Relaxed structures from a DFT study of a free-standing (211) film of 5 cation layers cut from antipolar orthorhombic (Pbca) ZrO2; indexed on a 10.1 × 5.3 × 5.1 Å cell, at +3% biaxial strain, bare

They can include metastable forms, forms that only their symmetry keeps from distorting, and reference structures, such as a clean host or a free molecule. Many lattices were held, and may come from another functional. Learned potentials proposed many of the starting structures, and made any amorphous part.

A bulk crystal (ZrO2), relaxed in r2SCAN+rVV10 with the lattice of the film's plane held:
{"group": "P-1", "cell": {"a": 5.142, "b": 5.325, "c": 10.2, "alpha": 92.01, "beta": 92.05, "gamma": 92.12}, "sites": [["O", "2i", 0.0004, 0.2391, 0.0197], ["O", "2i", 0.0008, 0.7406, 0.4784], ["O", "2i", 0.1202, 0.8661, 0.713], ["O", "2i", 0.1229, 0.3691, 0.789], ["O", "2i", 0.375, 0.3723, 0.2871], ["O", "2i", 0.3834, 0.8744, 0.2132], ["O", "2i", 0.4949, 0.7367, 0.9774], ["O", "2i", 0.4997, 0.7604, 0.481], ["Zr", "2i", 0.245, 0.0311, 0.3845], ["Zr", "2i", 0.2487, 0.0367, 0.8868], ["Zr", "2i", 0.2502, 0.5351, 0.1167], ["Zr", "2i", 0.2529, 0.5354, 0.6186]]}

A film (80 O and 40 Zr atoms), relaxed in r2SCAN+rVV10:
120
Lattice="7.5378 0 0 0.2584 12.8179 0 0 0 27.8" pbc="T T F"
O 1.649 1.894 7.019
O 2.217 9.552 7.185
O 4.285 3.391 7.383
O 3.309 6.413 7.362
O 6.262 9.667 7.447
O 3.836 12.388 7.367
O 6.841 6.009 7.585
O 7.747 12.172 7.562
Zr 3.397 1.639 7.977
Zr 2.08 11.356 8.001
Zr 4.781 5.145 8.125
Zr 5.646 11.524 8.118
Zr 0.119 1.409 8.251
Zr 6.893 8.001 8.254
Zr 3.212 8.231 8.321
O 5.484 0.931 8.456
Zr 1.223 5.277 8.461
O 0.354 3.507 8.765
O 1.336 7.432 8.78
O 4.057 10.288 8.99
O 1.737 0.576 9.144
O 5.131 7.346 9.065
O 2.987 4.908 9.435
O 1.529 10.623 9.791
O 5.481 4.379 9.872
O 3.633 2.1 10.047
O 6.285 11.754 10.011
O 7.123 8.604 10.194
O 0.42 5.626 10.286
O 7.229 1.622 10.385
O 3.178 8.192 10.437
Zr 5.202 0.86 10.753
O 3.681 12.435 10.838
Zr 7.169 3.734 10.897
Zr 3.31 10.433 10.999
Zr 3.733 3.972 11.15
Zr 1.229 7.448 11.052
Zr 1.716 1.027 11.232
Zr 5.204 7.609 11.236
Zr 7.405 10.502 11.21
O 1.681 3.239 11.468
O 5.361 9.713 11.641
O 4.425 5.835 11.82
O 5.414 2.824 11.908
O 0.974 12.171 11.887
O 1.616 9.355 12.002
O 6.939 7.324 12.335
O 5.5 0.005 12.552
O 1.81 6.356 12.595
O 2.89 1.368 12.858
O 7.323 4.407 12.928
O 3.599 10.819 13.048
O 0.296 1.631 13.133
O 4.153 8.01 13.097
O 3.501 4.037 13.332
O 7.311 10.422 13.304
Zr 1.503 3.224 13.739
Zr 7.464 12.619 13.743
Zr 3.476 6.183 13.795
Zr 5.294 9.668 13.828
Zr 5.573 3.425 14.005
Zr 4.016 12.757 13.97
Zr 7.545 6.384 14.06
Zr 1.845 9.804 14.056
O 5.547 5.569 14.468
O 1.998 12.002 14.495
O 4.895 1.598 14.702
O 1.215 7.975 14.666
O 5.711 11.606 14.751
O 1.724 5.2 14.871
O 6.159 8.238 14.942
O 7.238 3.251 15.204
O 3.551 9.602 15.248
O 2.109 2.283 15.464
O 7.435 0.252 15.797
O 3.635 6.783 15.892
O 0.797 10.253 15.911
O 4.622 3.772 15.98
O 3.947 12.711 16.158
O 7.366 6.368 16.331
Zr 3.843 1.998 16.563
Zr 5.315 5.636 16.649
Zr 7.333 8.58 16.567
Zr 1.905 11.922 16.588
Zr 0.283 2.158 16.747
Zr 6 11.992 16.8
Zr 1.88 5.872 16.903
Zr 3.85 8.747 17.046
O 5.627 9.99 16.961
O 5.869 1.414 17.362
O 1.82 7.984 17.415
O 1.089 3.981 17.513
O 1.927 1.003 17.604
O 5.417 7.506 17.753
O 3.023 10.67 17.789
O 3.566 5.228 17.928
O 0.242 11.802 18.008
O 6.059 4.699 18.363
O 3.916 2.261 18.735
O 7.313 9.03 18.656
O 5.25 12.137 18.807
O 0.172 2.174 19.018
O 1.154 6.099 19.035
Zr 0.284 4.329 19.34
O 3.565 8.676 19.345
Zr 5.833 1.375 19.477
Zr 2.152 1.606 19.546
Zr 1.393 8.196 19.548
Zr 4.269 4.462 19.674
Zr 3.661 10.901 19.681
Zr 5.652 7.967 19.824
Zr 7.229 11.068 19.798
O 2.204 3.597 20.215
O 1.56 10.253 20.237
O 5.742 3.195 20.436
O 4.765 6.216 20.417
O 5.472 10.037 20.431
O 3.044 12.757 20.352
O 6.829 0.055 20.613
O 7.4 7.714 20.781

A film (80 O and 40 Zr atoms), relaxed in r2SCAN+rVV10:
120
Lattice="7.5378 0 0 0.2584 12.8179 0 0 0 27.9" pbc="T T F"
O 1.746 1.926 7.023
O 2.217 9.565 7.304
O 4.393 3.418 7.387
O 3.317 6.426 7.438
O 3.916 12.399 7.407
O 6.295 9.7 7.492
O 6.909 6.061 7.633
O 0.294 12.177 7.643
Zr 3.507 1.664 7.985
Zr 4.852 5.17 8.149
Zr 2.171 11.383 8.106
Zr 0.203 1.443 8.241
Zr 5.719 11.562 8.174
Zr 6.947 8.053 8.319
O 5.585 0.951 8.418
Zr 3.265 8.257 8.399
Zr 1.302 5.324 8.484
O 0.425 3.534 8.778
O 1.387 7.462 8.869
O 1.851 0.622 9.124
O 5.179 7.38 9.109
O 4.086 10.336 9.062
O 3.054 4.853 9.433
O 5.568 4.405 9.875
O 1.585 10.779 9.948
O 3.765 2.074 10.079
O 6.31 11.79 10.096
O 0.527 5.622 10.333
O 7.162 8.684 10.251
O 7.319 1.612 10.395
O 3.22 8.254 10.505
Zr 5.302 0.851 10.851
Zr 7.276 3.739 10.893
O 3.715 12.464 10.936
Zr 3.833 3.968 11.137
Zr 1.263 7.49 11.114
Zr 3.364 10.436 11.112
Zr 1.795 0.972 11.189
Zr 5.264 7.639 11.299
Zr 7.443 10.573 11.344
O 1.733 3.12 11.462
O 5.395 9.758 11.741
O 4.474 5.84 11.791
O 5.529 2.833 11.865
O 0.839 12.372 12.05
O 1.621 9.413 12.083
O 6.999 7.284 12.343
O 1.902 6.383 12.609
O 5.409 0.166 12.738
O 7.5 4.34 13.003
O 2.603 1.326 13.053
O 4.247 7.979 13.13
O 3.567 10.885 13.148
O 3.607 3.954 13.287
O 7.291 10.489 13.418
O 7.388 1.881 13.728
Zr 1.632 3.165 13.784
Zr 3.595 6.113 13.801
Zr 5.299 9.673 13.941
Zr 5.695 3.25 13.993
Zr 7.379 12.67 13.993
Zr 0.131 6.313 14.051
Zr 1.829 9.842 14.175
Zr 3.907 12.787 14.183
O 5.579 5.4 14.376
O 1.224 7.971 14.659
O 1.883 12.027 14.671
O 1.827 5.112 14.774
O 4.57 1.797 14.893
O 5.645 11.663 14.898
O 6.174 8.219 15
O 3.583 9.543 15.246
O 1.778 2.41 15.648
O 6.494 3.531 15.892
O 3.809 6.652 15.904
O 0.824 10.175 16.007
O 7.29 0.248 16.066
O 7.523 6.212 16.225
O 3.784 12.705 16.282
O 3.754 4.169 16.584
Zr 5.521 5.445 16.551
Zr 7.451 8.441 16.611
Zr 3.561 2.083 16.835
Zr 1.808 11.912 16.82
Zr 2.035 5.497 16.889
Zr 3.999 8.572 16.971
Zr 5.831 11.964 17.026
Zr 7.544 2.177 17.072
O 5.643 9.888 17.061
O 1.898 7.675 17.335
O 5.538 1.338 17.586
O 5.643 7.335 17.629
O 1.85 1.049 17.78
O 0.897 4.039 17.805
O 2.931 10.433 17.765
O 7.633 11.611 18.121
O 5.783 4.691 18.42
O 7.6 8.757 18.736
O 3.633 2.609 18.845
O 2.807 5.771 18.832
O 4.886 12.097 18.883
O 7.454 2.061 19.133
O 3.847 8.491 19.141
Zr 1.743 7.714 19.4
Zr 3.611 10.651 19.646
Zr 7.569 4.16 19.747
Zr 5.844 7.808 19.663
Zr 5.5 1.168 19.818
Zr 4.286 4.549 19.755
Zr 2.152 1.482 19.867
O 0.232 6.386 19.928
Zr 7.685 10.886 19.965
O 2.139 12.056 19.957
O 1.811 9.528 20.447
O 5.82 9.753 20.383
O 5.79 3.35 20.592
O 1.666 3.375 20.594
O 4.947 6.251 20.575
O 6.927 12.595 20.677
O 3.796 1.073 20.877

A film (80 O and 40 Zr atoms), relaxed in r2SCAN+rVV10:
120
Lattice="7.5378 0 0 0.2584 12.8179 0 0 0 27.8" pbc="T T F"
O 5.303 8.614 7.023
O 4.227 3.384 7.233
O 3.32 6.308 7.273
O 7.396 6.262 7.305
O 2.42 9.855 7.251
O 7.279 0.099 7.392
O 3.667 12.671 7.469
O 1.34 3.277 7.882
O 7.237 10.41 7.909
Zr 1.621 11.545 7.936
Zr 6.94 8.175 8.036
Zr 3.343 1.814 8.143
Zr 4.853 5.1 8.067
Zr 1.534 5.481 8.11
Zr 3.605 8.466 8.088
Zr 5.702 11.804 8.201
Zr 7.382 1.931 8.396
O 5.294 1.139 8.69
O 1.633 7.576 8.76
O 1.56 0.872 8.995
O 6.322 3.852 9.006
O 5.435 7.052 9.035
O 4.449 10.377 9.036
O 3.345 4.893 9.379
O 1.68 10.955 9.832
O 0.701 5.57 10.05
O 7.22 8.631 10.11
O 6.378 12.012 10.119
O 3.512 2.244 10.205
O 3.532 8.325 10.315
O 7.253 1.9 10.461
Zr 1.548 7.452 10.823
Zr 5.167 1.018 10.878
Zr 7.104 4.102 10.938
Zr 3.502 10.472 10.902
O 3.675 12.591 10.865
Zr 1.701 1.119 11.113
Zr 5.541 7.546 11.06
Zr 7.508 10.579 11.144
Zr 3.623 4.162 11.248
O 5.378 5.433 11.244
O 1.573 3.291 11.554
O 5.533 9.765 11.646
O 5.344 2.945 11.84
O 1.751 9.417 11.829
O 2.65 6.047 11.911
O 0.815 12.462 11.964
O 7.339 7.173 12.166
O 5.366 0.216 12.732
O 2.533 1.394 13.019
O 4.549 7.795 12.957
O 3.629 10.831 13.014
O 7.37 4.435 13.099
O 7.405 10.474 13.254
O 3.579 4.104 13.39
O 7.309 1.935 13.726
Zr 1.51 3.224 13.761
Zr 3.466 6.276 13.832
Zr 5.407 9.643 13.755
Zr 1.919 9.763 13.941
Zr 7.386 12.676 13.858
Zr 5.586 3.344 13.968
Zr 7.539 6.398 14.038
Zr 3.898 12.796 14.043
O 1.741 7.686 14.073
O 5.472 5.517 14.41
O 1.9 11.964 14.545
O 1.68 5.186 14.7
O 4.501 1.825 14.842
O 6.516 8.227 14.78
O 5.677 11.607 14.785
O 3.682 9.405 15.067
O 1.711 2.447 15.633
O 0.954 9.976 15.835
O 6.402 3.574 15.888
O 7.297 0.203 15.97
O 3.705 6.676 15.958
O 7.477 6.33 16.246
O 3.773 12.673 16.153
O 3.673 4.187 16.554
Zr 5.427 5.459 16.552
Zr 3.508 2.074 16.739
Zr 7.347 8.5 16.687
Zr 1.797 11.86 16.655
Zr 1.949 5.519 16.861
Zr 3.879 8.603 16.921
O 5.631 9.848 16.935
Zr 5.802 11.967 16.897
Zr 7.503 2.168 16.977
O 1.797 7.722 17.339
O 5.518 1.296 17.485
O 5.534 7.377 17.594
O 1.831 0.99 17.689
O 0.816 4.05 17.749
O 2.928 10.428 17.68
O 7.626 11.481 17.968
O 5.709 4.728 18.42
O 3.618 2.57 18.763
O 2.734 5.769 18.791
O 7.486 8.743 18.804
O 4.858 12.062 18.764
O 7.42 2.044 19.039
O 3.754 8.485 19.112
Zr 1.667 7.688 19.404
Zr 3.599 10.64 19.598
Zr 5.451 1.156 19.712
Zr 7.523 4.141 19.689
Zr 4.203 4.521 19.732
Zr 5.7 7.81 19.655
Zr 2.115 1.445 19.764
O 0.179 6.338 19.919
Zr 7.678 10.888 19.863
O 2.072 12.03 19.891
O 5.646 9.77 20.331
O 1.765 9.523 20.405
O 5.734 3.314 20.526
O 1.659 3.358 20.495
O 6.889 12.582 20.549
O 4.825 6.238 20.568
O 3.752 1.008 20.777

A film (80 O and 40 Zr atoms), relaxed in r2SCAN+rVV10:
120
Lattice="7.5378 0 0 0.2584 12.8179 0 0 0 27.9" pbc="T T F"
O 1.751 1.933 7.023
O 2.224 9.577 7.307
O 4.388 3.436 7.392
O 3.315 6.438 7.443
O 3.921 12.409 7.412
O 6.303 9.714 7.498
O 6.918 6.075 7.637
O 0.301 12.189 7.648
Zr 3.513 1.675 7.989
Zr 2.177 11.394 8.111
Zr 0.208 1.457 8.243
Zr 4.854 5.186 8.154
Zr 5.727 11.576 8.179
Zr 6.953 8.066 8.325
O 5.592 0.966 8.411
Zr 3.27 8.272 8.406
Zr 1.311 5.341 8.488
O 0.44 3.547 8.781
O 1.393 7.479 8.878
O 1.857 0.635 9.126
O 5.183 7.391 9.11
O 4.093 10.344 9.068
O 3.062 4.881 9.45
O 5.573 4.412 9.874
O 1.59 10.788 9.952
O 3.771 2.09 10.083
O 6.316 11.805 10.102
O 0.527 5.637 10.334
O 7.16 8.694 10.26
O 7.322 1.626 10.396
O 3.231 8.264 10.514
Zr 5.306 0.865 10.861
Zr 7.279 3.754 10.894
O 3.722 12.474 10.932
Zr 3.841 3.981 11.143
Zr 1.274 7.496 11.124
Zr 3.37 10.45 11.118
Zr 1.797 0.981 11.19
Zr 5.273 7.657 11.298
Zr 7.446 10.585 11.351
O 1.738 3.136 11.468
O 4.509 5.847 11.806
O 5.401 9.773 11.754
O 5.536 2.847 11.869
O 1.623 9.423 12.088
O 0.844 12.383 12.054
O 7.01 7.294 12.348
O 1.922 6.384 12.605
O 5.409 0.187 12.747
O 2.627 1.337 13.039
O 7.496 4.361 13.009
O 4.257 7.989 13.131
O 3.567 10.901 13.155
O 3.624 3.966 13.297
O 7.292 10.508 13.425
O 7.403 1.897 13.714
Zr 1.638 3.174 13.771
Zr 3.623 6.127 13.8
Zr 5.715 3.269 13.999
Zr 5.303 9.685 13.956
Zr 7.374 12.686 14.003
Zr 7.653 6.335 14.06
Zr 1.832 9.85 14.178
Zr 3.9 12.801 14.196
O 5.586 5.399 14.425
O 1.248 7.965 14.661
O 1.886 12.039 14.685
O 1.833 5.118 14.77
O 4.584 1.814 14.916
O 5.626 11.678 14.902
O 6.2 8.204 14.971
O 3.583 9.536 15.242
O 1.829 2.39 15.608
O 6.493 3.52 15.914
O 3.806 6.653 15.929
O 0.812 10.183 15.994
O 7.268 0.272 16.059
O 7.541 6.239 16.263
O 3.776 12.742 16.312
Zr 7.428 8.468 16.612
O 3.768 4.218 16.743
Zr 5.559 5.387 16.654
Zr 3.511 2.087 16.8
Zr 2.072 5.625 16.809
Zr 1.777 11.916 16.835
Zr 3.989 8.599 16.991
O 5.646 9.881 17.015
Zr 5.819 11.983 17.038
Zr 7.497 2.178 17.163
O 1.911 7.741 17.342
O 0.996 4.016 17.618
O 5.615 1.329 17.675
O 5.602 7.321 17.668
O 2.923 10.442 17.75
O 1.75 1.05 17.771
O 7.602 11.596 18.1
O 5.899 4.641 18.513
O 7.548 8.786 18.718
O 3.637 2.432 18.811
O 2.344 5.72 18.943
O 4.879 12.041 18.874
O 3.782 8.514 19.155
O 7.53 2.309 19.273
Zr 1.666 7.799 19.417
Zr 0.541 4.455 19.523
Zr 5.781 7.767 19.712
Zr 3.573 10.675 19.652
Zr 4.225 4.407 19.832
Zr 5.415 1.232 19.894
Zr 2.114 1.436 19.85
O 2.071 12.06 19.871
Zr 7.605 10.906 19.967
O 7.64 6.53 20.055
O 5.78 9.73 20.409
O 2.029 3.531 20.505
O 4.75 6.229 20.502
O 1.74 9.579 20.477
O 6.92 12.638 20.666
O 5.344 3.151 20.753
O 3.691 0.89 20.877
